Relaxed structures: I4/mcm CuAl2(211) on F-43m GaP(110)

4 cells of CuAl2(211) on 7 of GaP(110), with [1-1-1] along [1-11]; the film is strained by +3.3% and −3.8% in the plane and +0.3% along its normal. The learned potential PET-MAD placed the film on the substrate, for up to three pairs of terminations. DFT then relaxed up to 6 Å on each side of the interface, with the rest of the substrate held and the rest of the film rigid, and the same atoms of each slab alone.

The interface (80 Al, 40 Cu, 70 Ga and 70 P atoms), relaxed in r2SCAN+rVV10:
260
Lattice="-7.6854 5.4344 0 -11.5282 -10.8689 0 0 0 43.2" pbc="T T F"
P -11.534 -9.667 6.748
P -15.377 -4.232 6.748
P -11.534 -4.232 6.748
P -7.692 -4.232 6.748
P -11.534 1.202 6.748
P -7.692 1.202 6.748
P -3.849 1.202 6.748
Ga -13.455 -8.53 7.348
Ga -9.613 -8.53 7.348
Ga -13.455 -3.096 7.348
Ga -9.613 -3.096 7.348
Ga -5.77 -3.096 7.348
Ga -9.613 2.338 7.348
Ga -5.77 2.338 7.348
Ga -15.371 -5.433 8.798
Ga -11.529 -5.433 8.798
Ga -7.686 -5.433 8.798
Ga -11.529 0.001 8.798
Ga -7.686 0.001 8.798
Ga -3.843 0.001 8.798
Ga -0.001 0.001 8.798
P -13.452 -6.791 8.884
P -9.609 -6.791 8.884
P -13.452 -1.357 8.884
P -9.609 -1.357 8.884
P -5.766 -1.357 8.884
P -1.923 -1.357 8.884
P -5.766 4.078 8.884
P -11.529 -9.533 10.775
Ga -13.448 -8.165 10.813
Ga -9.606 -8.165 10.813
P -15.371 -4.099 10.775
P -11.529 -4.099 10.775
P -7.686 -4.099 10.775
Ga -13.448 -2.731 10.813
Ga -9.606 -2.731 10.813
Ga -5.763 -2.731 10.813
P -11.529 1.336 10.775
P -7.686 1.336 10.775
P -3.843 1.336 10.775
Ga -9.606 2.704 10.813
Ga -5.763 2.704 10.813
P -13.45 -6.793 12.711
P -9.607 -6.793 12.711
Ga -15.371 -5.434 12.711
Ga -11.528 -5.434 12.711
Ga -7.685 -5.434 12.711
P -13.45 -1.359 12.711
P -9.607 -1.359 12.711
P -5.764 -1.359 12.711
P -1.921 -1.359 12.711
Ga -11.528 0 12.711
Ga -7.685 0 12.711
Ga -3.843 0 12.711
Ga 0 0 12.711
P -5.764 4.076 12.711
P -11.528 -9.51 14.633
Ga -13.45 -8.152 14.633
Ga -9.607 -8.152 14.633
P -15.371 -4.076 14.633
P -11.528 -4.076 14.633
P -7.685 -4.076 14.633
Ga -13.449 -2.717 14.633
Ga -9.607 -2.717 14.633
Ga -5.764 -2.717 14.633
P -11.528 1.359 14.633
P -7.685 1.359 14.633
P -3.843 1.359 14.633
Ga -9.607 2.717 14.633
Ga -5.764 2.717 14.633
P -13.45 -6.793 16.554
P -9.607 -6.793 16.554
Ga -15.371 -5.434 16.554
Ga -11.528 -5.434 16.554
Ga -7.685 -5.434 16.554
P -13.45 -1.359 16.554
P -9.607 -1.359 16.554
P -5.764 -1.359 16.554
P -1.921 -1.359 16.554
Ga -11.528 0 16.554
Ga -7.685 0 16.554
Ga -3.843 0 16.554
Ga 0 0 16.554
P -5.764 4.076 16.554
P -11.528 -9.51 18.475
Ga -13.45 -8.152 18.475
Ga -9.607 -8.152 18.475
P -15.371 -4.076 18.475
P -11.528 -4.076 18.475
P -7.685 -4.076 18.475
Ga -13.449 -2.717 18.475
Ga -9.607 -2.717 18.475
Ga -5.764 -2.717 18.475
P -11.528 1.359 18.475
P -7.685 1.359 18.475
P -3.843 1.359 18.475
Ga -9.607 2.717 18.475
Ga -5.764 2.717 18.475
Ga -11.523 -10.862 20.405
P -17.289 -6.773 20.404
P -13.448 -6.78 20.386
P -9.619 -6.804 20.414
Ga -7.674 -5.475 20.367
Ga -15.361 -5.405 20.419
Ga -11.539 -5.426 20.405
P -13.443 -1.38 20.413
P -9.615 -1.361 20.374
P -5.745 -1.371 20.401
P -1.928 -1.345 20.385
Ga -11.539 -0.027 20.362
Ga -7.678 -0.018 20.387
Ga -3.852 0.002 20.39
P -7.636 -4.047 22.206
Ga -9.591 -2.798 22.219
Ga -9.661 2.67 22.248
Ga -13.438 -8.164 22.275
P -15.333 -4.033 22.346
Ga -5.72 -2.716 22.34
P -11.524 1.276 22.312
P -7.731 1.362 22.282
P -3.86 1.419 22.263
Ga -5.816 2.709 22.303
P -11.523 -9.528 22.351
Ga -9.592 -8.145 22.367
P -11.561 -4.092 22.361
Ga -13.425 -2.657 22.401
Ga -11.319 -0.216 24.098
P -9.592 -6.632 24.186
P -9.421 -1.643 24.22
P -2.091 -1.422 24.15
P -5.695 -1.257 24.174
Ga -0.163 -0.078 24.214
Ga -7.688 0.006 24.192
P -13.499 -7.008 24.306
P -17.217 -6.816 24.259
Ga -15.291 -5.402 24.257
Ga -11.633 -5.444 24.319
Ga -7.768 -5.098 24.269
Ga -3.807 0.209 24.252
P -13.572 -1.238 24.416
Cu -14.257 -8.55 25.906
Cu -8.485 -3.102 25.866
Cu -18.061 -5.751 26.173
Cu -12.336 -0.391 26.209
Al -8.932 -7.359 26.305
Al -2.833 -2.005 26.356
Al -6.123 -1.921 26.419
Al -6.946 1.003 26.397
Al -12.511 -4.435 26.483
Al -5.041 3.218 26.491
Al -15.741 -4.446 26.556
Al -12.523 -10.163 26.694
Al -10.563 -2.066 26.733
Al -10.103 0.671 26.747
Al -12.113 -7.486 26.75
Al -6.805 -4.588 26.8
Al -14.007 -2.095 26.856
Al -4.248 0.604 26.909
Al -9.877 -4.803 27.093
Cu -14.273 -6.384 27.23
Al -7.993 3.345 27.191
Cu -4.533 -3.647 27.251
Cu -8.311 -0.983 27.264
Cu -10.296 -9.106 27.353
Cu -14.026 -4.217 28.35
Cu -4.358 -1.492 28.253
Cu -10.216 -6.924 28.351
Al -14.275 -8.513 28.505
Cu -8.272 1.162 28.466
Al -8.449 -3.065 28.604
Al -12.328 -0.38 28.635
Al -18.049 -5.798 28.667
Al -7.878 -5.917 28.897
Al -2.051 -0.473 28.878
Al -5.942 2.257 28.936
Al -12.376 -5.934 29.047
Al -11.698 -3.2 28.952
Al -6.527 -0.516 28.997
Al -16.191 -3.212 29.1
Al -10.419 2.229 29.105
Al -11.722 -8.819 29.374
Al -15.503 -6.075 29.373
Al -5.862 -3.333 29.365
Al -9.751 -0.673 29.36
Cu -4.239 0.555 29.523
Cu -10.008 -4.902 29.637
Cu -13.878 -2.158 29.569
Cu -8.091 3.252 29.667
Cu -6.006 -5.505 30.707
Cu -9.837 -2.799 30.722
Cu -4.067 2.634 30.7
Cu -0.247 -0.083 30.757
Al -10.116 -7.047 30.942
Al -13.961 -4.316 30.932
Al -4.343 -1.578 30.915
Al -8.189 1.094 30.975
Al -13.288 -7.184 31.261
Al -17.131 -4.466 31.261
Al -7.524 -1.749 31.261
Al -11.367 0.968 31.261
Al -8.184 -4.517 31.409
Al -12.026 -1.8 31.409
Al -2.419 0.917 31.409
Al -6.262 3.634 31.409
Al -11.363 -4.627 31.696
Al -15.206 -1.91 31.696
Al -5.599 0.807 31.696
Al -9.442 3.524 31.696
Cu -11.626 -8.884 31.907
Cu -15.469 -6.167 31.907
Cu -5.862 -3.45 31.907
Cu -9.705 -0.732 31.907
Cu -11.496 -6.776 33.062
Cu -15.339 -4.059 33.062
Cu -5.732 -1.342 33.062
Cu -9.575 1.375 33.062
Al -5.962 -5.595 33.296
Al -9.805 -2.878 33.296
Al -0.198 -0.161 33.296
Al -4.041 2.556 33.296
Al -9.199 -5.754 33.539
Al -13.042 -3.037 33.539
Al -3.435 -0.319 33.539
Al -7.278 2.398 33.539
Al -9.834 -8.514 33.717
Al -13.677 -5.797 33.717
Al -4.07 -3.08 33.717
Al -7.913 -0.363 33.717
Al -12.971 -8.611 34.008
Al -16.814 -5.894 34.008
Al -7.207 -3.177 34.008
Al -11.05 -0.46 34.008
Cu -11.34 -4.685 34.241
Cu -15.183 -1.968 34.241
Cu -5.576 0.749 34.241
Cu -9.419 3.467 34.241
Cu -7.379 -5.267 35.434
Cu -11.222 -2.55 35.434
Cu -1.615 0.168 35.434
Cu -5.458 2.885 35.434
Al -11.718 -6.725 35.743
Al -15.561 -4.008 35.743
Al -5.954 -1.291 35.743
Al -9.797 1.427 35.743
Al -9.522 -4.219 35.929
Al -13.364 -1.502 35.929
Al -3.757 1.215 35.929
Al -7.6 3.932 35.929
Al -10.922 -9.47 36.013
Al -14.765 -6.753 36.013
Al -5.158 -4.036 36.013
Al -9.001 -1.319 36.013
Al -9.058 -7.014 36.13
Al -12.9 -4.297 36.13
Al -3.293 -1.58 36.13
Al -7.136 1.137 36.13
Cu -13.165 -8.518 36.504
Cu -17.008 -5.801 36.504
Cu -7.401 -3.084 36.504
Cu -11.244 -0.367 36.504

The strained slab of I4/mcm CuAl2(211) alone (80 Al and 40 Cu atoms), relaxed in r2SCAN+rVV10:
120
Lattice="-7.6854 5.4344 0 -11.5282 -10.8689 0 0 0 24" pbc="T T F"
Cu -14.143 -8.488 6.836
Cu -17.985 -5.77 6.836
Cu -8.379 -3.053 6.836
Cu -12.221 -0.336 6.836
Al -8.566 -7.301 7.207
Al -12.409 -4.584 7.207
Al -2.802 -1.867 7.207
Al -6.645 0.851 7.207
Al -12 -7.378 7.374
Al -6.779 -4.799 7.361
Al -15.843 -4.661 7.374
Al -10.622 -2.082 7.361
Al -6.236 -1.944 7.374
Al -1.015 0.635 7.361
Al -10.079 0.773 7.374
Al -4.857 3.353 7.361
Al -9.795 -4.856 7.588
Al -13.637 -2.139 7.588
Al -4.03 0.578 7.588
Al -7.873 3.296 7.588
Cu -10.283 -9.034 7.87
Cu -14.126 -6.317 7.87
Cu -4.519 -3.6 7.87
Cu -8.362 -0.883 7.87
Cu -10.178 -6.915 9.042
Cu -14.02 -4.198 9.042
Cu -4.413 -1.481 9.042
Cu -8.256 1.236 9.042
Al -14.239 -8.434 9.321
Al -18.082 -5.716 9.321
Al -8.475 -2.999 9.321
Al -12.318 -0.282 9.321
Al -7.838 -5.845 9.629
Al -11.681 -3.127 9.629
Al -2.074 -0.41 9.629
Al -5.917 2.307 9.629
Al -12.344 -5.899 9.797
Al -16.186 -3.182 9.797
Al -6.58 -0.465 9.797
Al -10.422 2.252 9.797
Al -11.655 -8.759 10.031
Al -15.498 -6.042 10.031
Al -5.891 -3.324 10.031
Al -9.733 -0.607 10.031
Cu -10.011 -4.848 10.24
Cu -13.853 -2.131 10.24
Cu -4.247 0.587 10.24
Cu -8.089 3.304 10.24
Cu -6.016 -5.473 11.401
Cu -9.859 -2.756 11.401
Cu -0.252 -0.039 11.401
Cu -4.095 2.679 11.401
Al -10.127 -6.986 11.62
Al -13.97 -4.269 11.62
Al -4.363 -1.551 11.62
Al -8.206 1.166 11.62
Al -13.303 -7.143 11.935
Al -17.146 -4.425 11.935
Al -7.539 -1.708 11.935
Al -11.382 1.009 11.935
Al -8.198 -4.476 12.083
Al -12.041 -1.759 12.083
Al -2.434 0.958 12.083
Al -6.277 3.675 12.083
Al -11.378 -4.586 12.37
Al -15.22 -1.869 12.37
Al -5.614 0.848 12.37
Al -9.456 3.565 12.37
Cu -11.641 -8.843 12.581
Cu -15.483 -6.126 12.581
Cu -5.877 -3.409 12.581
Cu -9.719 -0.691 12.581
Cu -11.51 -6.735 13.736
Cu -15.353 -4.018 13.736
Cu -5.746 -1.301 13.736
Cu -9.589 1.416 13.736
Al -5.977 -5.554 13.971
Al -9.819 -2.837 13.971
Al -0.213 -0.12 13.971
Al -4.055 2.597 13.971
Al -9.214 -5.713 14.213
Al -13.056 -2.996 14.213
Al -3.45 -0.278 14.213
Al -7.292 2.439 14.213
Al -9.849 -8.473 14.392
Al -13.691 -5.756 14.392
Al -4.085 -3.039 14.392
Al -7.927 -0.322 14.392
Al -12.986 -8.57 14.682
Al -16.828 -5.853 14.682
Al -7.221 -3.136 14.682
Al -11.064 -0.419 14.682
Cu -11.355 -4.644 14.915
Cu -15.197 -1.927 14.915
Cu -5.59 0.791 14.915
Cu -9.433 3.508 14.915
Cu -7.394 -5.226 16.108
Cu -11.237 -2.509 16.108
Cu -1.63 0.209 16.108
Cu -5.473 2.926 16.108
Al -11.733 -6.684 16.417
Al -15.575 -3.967 16.417
Al -5.968 -1.25 16.417
Al -9.811 1.468 16.417
Al -9.536 -4.178 16.603
Al -13.379 -1.461 16.603
Al -3.772 1.256 16.603
Al -7.615 3.973 16.603
Al -10.937 -9.429 16.687
Al -14.78 -6.712 16.687
Al -5.173 -3.995 16.687
Al -9.015 -1.278 16.687
Al -9.072 -6.973 16.804
Al -12.915 -4.256 16.804
Al -3.308 -1.539 16.804
Al -7.151 1.178 16.804
Cu -13.18 -8.477 17.178
Cu -17.023 -5.76 17.178
Cu -7.416 -3.043 17.178
Cu -11.259 -0.326 17.178
